Relaxed structures from a DFT study of these cases:
- tetrakis(dimethylamido)zirconium adsorbed on amorphous SiO2 with 4.1 OH per nm²
- the reaction O-H* + Zr(NMe2)4 → O-Zr(NMe2)3* + HNMe2 (with further changes of bonds; Zr(NMe2)4 = tetrakis(dimethylamido)zirconium) on amorphous SiO2 with 4.1 OH per nm²

They can include metastable forms and reference structures, such as a clean host or a free molecule. Learned potentials proposed many of the starting structures, and made any amorphous part.

A slab (C6H29N3O60Si29Zr), relaxed in r2SCAN+rVV10 with the first 34 atoms held:
128
Lattice="12.0481 0 0 -0.1842 12.0409 0 0 0 32.5" pbc="T T F"
H 6.495 8.504 6
H 1.397 2.37 6.221
H 5.891 4.253 6.189
H 11.44 11.547 6.236
O 0.269 11.59 6.618
O 0.771 2.226 6.933
O 8.161 3.645 7.092
H 10.634 4.226 7.212
Si 6.606 3.958 7.436
Si 6.571 8.685 7.449
Si 0.771 0.764 7.654
O 7.192 10.182 7.744
H 2.94 4.14 7.884
Si 9.444 3.98 8.027
O 5.941 2.668 8.148
O 7.549 7.546 8.092
O 5.076 8.57 8.086
O 2.237 0.405 8.21
O 6.488 5.182 8.481
O 9.145 0.083 8.704
O 11.695 0.874 8.784
O 9.067 5.368 8.81
O 3.884 10.753 8.875
O 9.703 2.679 8.951
Si 7.654 6.183 8.968
Si 7.948 10.878 9.001
Si 3.326 0.06 9.347
Si 10.2 1.178 9.301
Si 4.285 9.267 9.312
O 8.806 9.659 9.647
O 2.968 8.441 9.835
O 6.863 11.426 10.101
O 5.329 9.28 10.562
O 2.308 11.819 10.685
Si 3.021 4.291 9.326
O 3.017 5.886 9.458
O 4.469 1.163 9.661
Si 5.365 2.512 9.666
O 4.388 3.745 9.991
O 1.812 3.568 10.134
O 7.313 6.415 10.533
Si 2.848 7.018 10.566
O 6.532 2.607 10.8
O 10.347 1.096 10.902
O 1.395 6.792 11.247
Si 9.182 9.465 11.221
O 11.723 3.279 11.521
O 10.659 10 11.53
Si 1.289 3.311 11.645
O 4.129 7.026 11.575
O 8.991 7.951 11.707
Si 7.101 11.493 11.706
O 9.034 3.183 11.771
Si 10.447 2.372 11.903
Si 4.965 8.392 11.908
O 7.975 0.857 12.043
Si 7.607 2.429 12.001
Si 7.656 7.063 11.97
Si 1.992 0.275 12.136
O 8.154 10.347 12.11
O 1.93 1.914 12.224
O 0.316 11.782 12.369
O 6.405 7.979 12.498
O 1.686 4.58 12.605
Si 1.147 6.13 12.714
O 5.854 11.352 12.73
Si 11.408 10.579 12.837
O 3.983 9.26 12.85
O 7.944 6.018 13.156
O 11.698 6.17 13.304
O 2.732 11.61 13.277
O 10.728 1.846 13.395
O 0.214 9.333 13.403
O 7.1 2.754 13.501
O 1.963 7.167 13.683
O 10.364 11.255 13.908
Si 3.356 10.26 13.952
Si 1.149 8.418 14.373
H 7.968 10.339 14.436
Si 5.939 11.291 14.38
Si 10.305 0.734 14.485
Si 8.309 6.386 14.718
O 9.723 7.195 14.707
O 8.758 1.016 14.848
H 1.559 2.787 14.782
Si 7.365 1.884 14.871
Si 11.195 6.505 14.864
O 2.285 9.461 14.882
O 7.106 10.265 14.862
O 4.546 10.705 14.938
O 6.228 0.737 14.979
H 2.439 4.286 15.089
H 6.996 8.165 15.161
O 7.136 7.244 15.418
O 0.165 7.697 15.432
C 2.041 3.384 15.559
O 8.542 5.021 15.571
O 11.239 0.947 15.784
H 9.531 4.924 15.76
O 11.136 5.208 15.762
H 2.871 2.815 15.983
H 7.643 3.734 16.013
O 7.248 2.837 16.149
H 0.268 4.321 16.186
H 1.461 11.495 16.334
N 1.064 3.722 16.612
H 3.083 11.945 16.887
H 9.615 2.756 17.131
H 2.059 5.49 17.21
C 2.06 11.726 17.216
Zr 0.07 1.842 17.297
C 1.673 4.567 17.653
H 2.093 10.824 17.839
N 1.669 0.809 17.938
H 2.5 4.042 18.134
C 9.653 2.945 18.211
H 9.471 4.017 18.35
H 0.918 4.826 18.394
H 8.82 2.383 18.649
N 10.939 2.542 18.768
H 3.463 1.419 18.867
C 2.424 1.172 19.121
H 1.985 2.048 19.611
H 2.44 0.356 19.853
C 11.03 2.762 20.192
H 10.902 3.825 20.437
H 11.998 2.436 20.576
H 10.252 2.205 20.73
